Relaxed point defects in V3Sb (Pm-3n)

Each is one defect in a periodic cell, named by the atoms that it adds and removes. Nearby atoms may have rearranged, and its site needn't be the most stable one. Unless it was free, the lattice is the bulk crystal's, which may come from another functional.

One interstitial H atom (HSb2V6), relaxed in r2SCAN with the lattice free:
9
Lattice="4.9299 0 0 4.9299 4.9573 0 4.9299 0 4.9299" pbc="T T T"
Sb 0.069 0.034 0
V 2.534 1.27 0
V 7.464 3.749 0
V 4.999 2.541 1.197
H 4.999 1.27 2.465
Sb 7.464 2.507 2.465
V 8.661 4.957 2.465
V 11.196 4.957 2.465
V 9.929 2.541 3.732

One V vacancy (Sb16V47, net moment 0.3 μB), relaxed in r2SCAN:
63
Lattice="9.8092 0 0 0 9.8092 0 0 0 9.8092" pbc="T T T"
V 2.456 3.68 0.009
V 7.358 3.677 0
Sb 4.904 4.905 0.002
V 2.456 6.129 0.009
V 7.358 6.132 0
Sb 0.067 0 0.059
V 4.88 2.455 1.227
V 9.751 2.5 1.223
V 9.751 7.309 1.223
V 4.88 7.354 1.227
V 3.701 0 2.452
V 6.131 0 2.452
V 8.56 0 2.452
Sb 2.386 2.394 2.452
Sb 7.322 2.458 2.452
V 1.225 4.905 2.452
V 3.639 4.905 2.452
V 6.111 4.905 2.452
V 8.575 4.905 2.452
Sb 2.386 7.416 2.452
Sb 7.322 7.352 2.452
V 4.88 2.455 3.678
V 9.751 2.5 3.681
V 9.751 7.309 3.681
V 4.88 7.354 3.678
Sb 0.067 0 4.846
Sb 4.939 0 4.91
V 7.381 1.225 4.907
V 2.456 3.68 4.896
V 7.358 3.677 4.904
Sb 0.001 4.905 4.917
Sb 4.904 4.905 4.902
V 2.456 6.129 4.896
V 7.358 6.132 4.904
V 7.381 8.584 4.907
V 2.511 1.229 4.952
V 2.511 8.58 4.952
V 9.805 2.443 6.133
V 4.903 2.452 6.129
V 4.903 7.357 6.129
V 9.805 7.366 6.133
V 1.228 0 7.357
V 3.686 0 7.357
V 6.151 0 7.357
V 8.622 0 7.357
Sb 2.452 2.464 7.357
Sb 7.358 2.45 7.357
V 1.226 4.905 7.357
V 3.686 4.905 7.357
V 6.131 4.905 7.357
V 8.576 4.905 7.357
Sb 2.452 7.345 7.357
Sb 7.358 7.359 7.357
V 9.805 2.443 8.581
V 4.903 2.452 8.584
V 4.903 7.357 8.584
V 9.805 7.366 8.581
Sb 4.939 0 9.804
V 2.511 1.229 9.761
V 7.381 1.225 9.806
Sb 0.001 4.905 9.797
V 2.511 8.58 9.761
V 7.381 8.584 9.806
